Relaxed structures: Fd-3m Gd2Ti2O7(110) on I-42d SiO2(100)

1 cell of Gd2Ti2O7(110) on 2 of SiO2(100), with [1-10] along [001]; the film is strained by +1.9% and −3.6% in the plane and +0.7% along its normal. The learned potential PET-MAD placed the film on the substrate, for up to three pairs of terminations. DFT then relaxed up to 6 Å on each side of the interface, with the rest of the substrate held and the rest of the film rigid, and the same atoms of each slab alone.

The interface (24 Gd, 148 O, 32 Si and 24 Ti atoms), relaxed in r2SCAN+rVV10:
228
Lattice="0 7.2981 0 -9.7713 0 0 0 0 56" pbc="T T F"
O -5.684 0.757 7.053
O -0.798 0.757 7.053
O -8.704 2.741 7.728
O -3.818 2.741 7.728
Si -5.054 1.635 8.112
Si -0.168 1.635 8.112
Si -7.601 3.279 8.691
Si -2.716 3.279 8.691
O -6.146 2.753 8.841
O -1.26 2.753 8.841
O -9.229 1.015 9.489
O -4.343 1.015 9.489
O -7.909 4.591 9.511
O -3.023 4.591 9.511
O -6.028 6.358 10.168
O -1.142 6.358 10.168
Si -9.73 0.046 10.676
Si -4.845 0.046 10.676
Si -7.282 5.525 10.72
Si -2.396 5.525 10.72
O -8.48 6.47 11.211
O -3.594 6.47 11.211
O -5.414 0.913 11.916
O -0.528 0.913 11.916
O -6.803 4.554 11.909
O -1.917 4.554 11.909
O -8.55 2.737 12.615
O -3.664 2.737 12.615
Si -4.886 1.825 13.142
Si 0 1.825 13.142
Si -7.329 3.649 13.142
Si -2.443 3.649 13.142
O -6.107 2.737 13.669
O -1.221 2.737 13.669
O -9.244 0.912 14.363
O -4.359 0.912 14.363
O -7.856 4.561 14.363
O -2.97 4.561 14.363
O -6.107 6.386 15.058
O -1.221 6.386 15.058
Si -4.886 0 15.585
Si 0 0 15.585
Si -7.329 5.474 15.585
Si -2.443 5.474 15.585
O -8.55 6.386 16.112
O -3.664 6.386 16.112
O -5.413 0.912 16.806
O -0.527 0.912 16.806
O -6.801 4.561 16.806
O -1.916 4.561 16.806
O -8.55 2.737 17.5
O -3.664 2.737 17.5
Si -4.886 1.825 18.028
Si 0 1.825 18.028
Si -7.329 3.649 18.028
Si -2.443 3.649 18.028
O -6.107 2.737 18.555
O -1.221 2.737 18.555
O -9.244 0.912 19.249
O -4.359 0.912 19.249
O -7.856 4.561 19.249
O -2.97 4.561 19.249
O -6.107 6.386 19.943
O -1.221 6.386 19.943
Si -4.886 0 20.47
Si 0 0 20.47
Si -7.329 5.474 20.47
Si -2.443 5.474 20.47
O -8.537 6.384 21.002
O -3.66 6.392 20.97
O -6.606 4.305 21.327
O -0.553 0.808 21.769
O -5.26 0.932 21.756
O -2.068 4.572 21.773
O -8.393 2.4 22.231
Si -7.283 3.522 22.551
Si -9.706 1.759 22.926
O -3.525 2.636 22.936
Si -4.888 1.771 23.1
Si -2.326 3.712 23.125
O -8.024 4.817 23.224
O -6.08 2.827 23.358
O -0.972 2.882 23.396
O -9.338 0.957 24.293
O -4.799 0.796 24.394
O -2.556 4.646 24.437
Si -7.499 5.03 24.722
O -6.047 5.77 24.689
O -7.745 3.589 25.335
O -8.436 6.157 25.482
Si -5.213 6.942 25.465
Si -9.589 0.031 25.583
O -1.289 6.695 25.559
Si -2.425 5.54 25.791
O -3.838 6.292 26.041
O -6.12 0.228 26.715
O -9.156 0.691 27.025
O -2.017 4.67 27.113
Gd -8.187 2.936 27.27
O -6.518 4.851 27.269
Ti -7.573 6.239 27.412
O -9.05 5.026 27.778
O -0.31 2.762 28.601
Ti -0.896 4.692 28.608
O -6.799 2.707 28.962
O -1.204 6.564 28.981
O -3.891 2.751 29.053
Gd -5.29 4.514 29.101
O -4.287 6.405 29.086
O -7.247 6.726 29.095
Gd -5.401 0.94 29.171
Ti -0.504 0.982 29.195
O -1.809 4.351 30.293
O -9.044 0.813 30.486
O -1.75 1.31 30.49
O -9.065 4.906 30.583
Ti -3.038 2.84 30.692
Gd -2.892 6.473 30.686
Ti -7.936 6.314 30.888
Gd -7.709 2.855 30.951
O -6.575 5.003 31.099
O -6.627 0.671 31.22
O -4.148 1.314 31.188
O -4.145 4.269 31.237
Ti -5.407 0.988 32.62
O -2.172 2.849 32.621
O -6.163 2.854 32.645
Gd -0.574 4.618 32.587
O -8.63 6.514 32.63
O -1.745 6.475 32.611
Gd -0.581 1.046 32.693
O -9.079 2.822 32.654
Ti -5.35 4.696 32.682
O -4.656 6.471 32.658
O -6.615 0.677 34.113
O -4.175 1.351 34.109
O -4.168 4.334 34.114
O -6.626 4.99 34.109
Gd -7.838 2.838 34.44
Ti -2.954 2.838 34.442
Ti -7.837 6.488 34.44
Gd -2.954 6.486 34.441
O -9.052 0.685 34.771
O -1.74 1.342 34.773
O -1.73 4.324 34.772
O -9.062 5.001 34.771
Gd -5.396 1.013 36.245
Ti -0.51 1.013 36.245
O -9.508 2.84 36.245
O -6.608 2.838 36.245
O -3.729 2.827 36.245
Gd -5.398 4.662 36.245
Ti -0.509 4.664 36.244
O -7.063 6.493 36.245
O -4.185 6.487 36.244
O -1.284 6.483 36.244
O -9.053 0.685 37.721
O -1.74 1.341 37.716
O -1.729 4.326 37.721
O -9.061 5 37.716
Gd -7.84 2.837 38.048
Ti -2.952 2.839 38.047
Ti -7.839 6.487 38.049
Gd -2.952 6.487 38.047
O -6.616 0.675 38.379
O -4.176 1.352 38.378
O -4.167 4.334 38.378
O -6.626 4.991 38.38
Ti -5.395 1.015 39.851
Gd -0.512 1.013 39.852
O -9.07 2.838 39.851
O -6.17 2.834 39.851
O -2.177 2.844 39.852
Ti -5.396 4.663 39.852
Gd -0.511 4.662 39.852
O -8.614 6.476 39.852
O -4.622 6.489 39.852
O -1.723 6.487 39.852
O -6.615 0.677 41.327
O -4.175 1.351 41.323
O -4.168 4.334 41.328
O -6.626 4.99 41.323
Gd -7.838 2.838 41.654
Ti -2.954 2.838 41.656
Ti -7.837 6.488 41.654
Gd -2.954 6.486 41.655
O -9.052 0.685 41.985
O -1.74 1.342 41.987
O -1.73 4.324 41.986
O -9.062 5.001 41.985
Gd -5.536 0.955 43.441
Ti -0.437 1.047 43.433
O -9.548 2.84 43.422
O -3.783 2.839 43.438
Gd -5.535 4.723 43.437
Ti -0.45 4.678 43.432
O -7.08 6.485 43.446
O -4.237 6.487 43.407
O -1.305 6.482 43.426
O -6.666 2.838 43.499
O -9.101 0.658 44.918
O -1.759 1.354 44.882
O -1.756 4.32 44.888
O -9.097 5.011 44.919
Ti -2.892 2.842 45.055
Gd -2.86 6.491 45.074
O -4.168 1.267 45.487
Gd -7.805 2.848 45.46
O -4.166 4.412 45.488
Ti -7.968 6.487 45.534
O -6.711 0.672 45.701
O -6.707 5.008 45.704
Ti -5.256 1.11 46.925
O -2.271 2.832 46.931
Ti -5.252 4.568 46.929
Gd -0.597 1.033 47.034
O -9.209 2.836 47.043
O -6.058 2.84 46.972
Gd -0.596 4.642 47.041
O -1.954 6.484 47.021
O -8.885 6.487 47.117
O -4.901 6.489 47.19
O -4.279 1.351 48.499
O -4.272 4.334 48.498
Ti -2.766 2.833 48.659
Gd -3.244 6.496 48.676
O -1.773 1.286 48.995
O -1.767 4.371 48.999

The strained slab of Fd-3m Gd2Ti2O7(110) alone (24 Gd, 84 O and 24 Ti atoms), relaxed in r2SCAN+rVV10:
132
Lattice="0 7.2981 0 -9.7713 0 0 0 0 35.84" pbc="T T F"
O -6.684 0.72 6.905
O -6.671 4.97 6.899
Gd -8.184 2.818 7.195
Ti -7.671 6.483 7.266
O -9.186 0.66 7.459
O -9.169 5.002 7.464
O -0.04 2.831 8.746
O -4.287 6.484 8.834
Gd -5.479 0.991 8.868
O -6.861 2.836 8.851
O -3.985 2.834 8.852
Gd -5.48 4.678 8.865
Ti -0.381 0.908 9.029
Ti -0.376 4.754 9.027
O -7.145 6.481 9
O -1.186 6.479 9.005
O -1.8 1.359 10.288
O -1.798 4.304 10.288
O -9.033 0.747 10.445
O -9.031 4.918 10.445
Ti -3.076 2.833 10.451
Gd -2.95 6.48 10.52
Gd -7.724 2.835 10.852
Ti -7.758 6.482 10.879
O -6.617 0.668 11.055
O -4.194 1.35 11.052
O -4.193 4.314 11.056
O -6.616 4.999 11.056
Ti -5.325 1.011 12.539
Gd -0.64 1.067 12.507
O -9.101 2.833 12.535
O -6.159 2.832 12.533
O -2.209 2.832 12.528
Gd -0.64 4.598 12.507
Ti -5.321 4.67 12.541
O -8.629 6.484 12.518
O -4.665 6.482 12.542
O -1.777 6.481 12.461
O -6.608 0.672 13.996
O -4.169 1.346 13.992
O -4.161 4.33 13.997
O -6.619 4.985 13.992
Gd -7.831 2.833 14.323
Ti -2.947 2.833 14.325
Ti -7.831 6.483 14.322
Gd -2.948 6.481 14.323
O -9.046 0.68 14.653
O -1.734 1.337 14.655
O -1.724 4.319 14.654
O -9.055 4.996 14.654
Gd -5.39 1.008 16.127
Ti -0.503 1.009 16.127
O -9.502 2.836 16.128
O -6.602 2.833 16.128
O -3.722 2.822 16.127
Gd -5.391 4.657 16.128
Ti -0.503 4.659 16.127
O -7.056 6.488 16.127
O -4.178 6.482 16.127
O -1.278 6.478 16.127
O -9.047 0.68 17.604
O -1.734 1.336 17.599
O -1.723 4.321 17.603
O -9.055 4.995 17.599
Gd -7.834 2.832 17.93
Ti -2.945 2.834 17.929
Ti -7.833 6.482 17.931
Gd -2.946 6.482 17.93
O -6.609 0.67 18.261
O -4.17 1.347 18.261
O -4.16 4.329 18.26
O -6.619 4.986 18.262
Ti -5.388 1.01 19.734
Gd -0.505 1.008 19.735
O -9.064 2.833 19.734
O -6.163 2.829 19.734
O -2.171 2.839 19.734
Ti -5.389 4.658 19.734
Gd -0.504 4.657 19.734
O -8.608 6.471 19.734
O -4.616 6.485 19.735
O -1.716 6.482 19.735
O -6.608 0.672 21.21
O -4.169 1.346 21.206
O -4.161 4.33 21.21
O -6.619 4.985 21.206
Gd -7.831 2.833 21.537
Ti -2.947 2.833 21.538
Ti -7.831 6.483 21.536
Gd -2.948 6.481 21.538
O -9.046 0.68 21.867
O -1.734 1.337 21.869
O -1.724 4.319 21.868
O -9.055 4.996 21.868
Gd -5.529 0.95 23.323
Ti -0.43 1.042 23.316
O -9.541 2.835 23.304
O -3.776 2.834 23.321
Gd -5.529 4.718 23.32
Ti -0.444 4.673 23.314
O -7.074 6.48 23.329
O -4.23 6.482 23.29
O -1.298 6.478 23.309
O -6.659 2.833 23.382
O -9.095 0.654 24.8
O -1.753 1.349 24.765
O -1.749 4.315 24.771
O -9.09 5.006 24.802
Ti -2.885 2.837 24.938
Gd -2.854 6.486 24.957
Gd -7.799 2.843 25.343
O -4.162 1.262 25.37
O -4.16 4.407 25.371
Ti -7.962 6.482 25.417
O -6.704 0.667 25.584
O -6.7 5.003 25.586
Ti -5.249 1.105 26.808
O -2.264 2.827 26.814
Ti -5.245 4.563 26.812
Gd -0.59 1.028 26.916
O -9.202 2.831 26.926
O -6.051 2.835 26.855
Gd -0.59 4.637 26.924
O -1.948 6.479 26.903
O -8.878 6.482 26.999
O -4.895 6.484 27.072
O -4.273 1.346 28.381
O -4.266 4.329 28.38
Ti -2.76 2.828 28.542
Gd -3.238 6.491 28.558
O -1.767 1.281 28.878
O -1.76 4.366 28.881
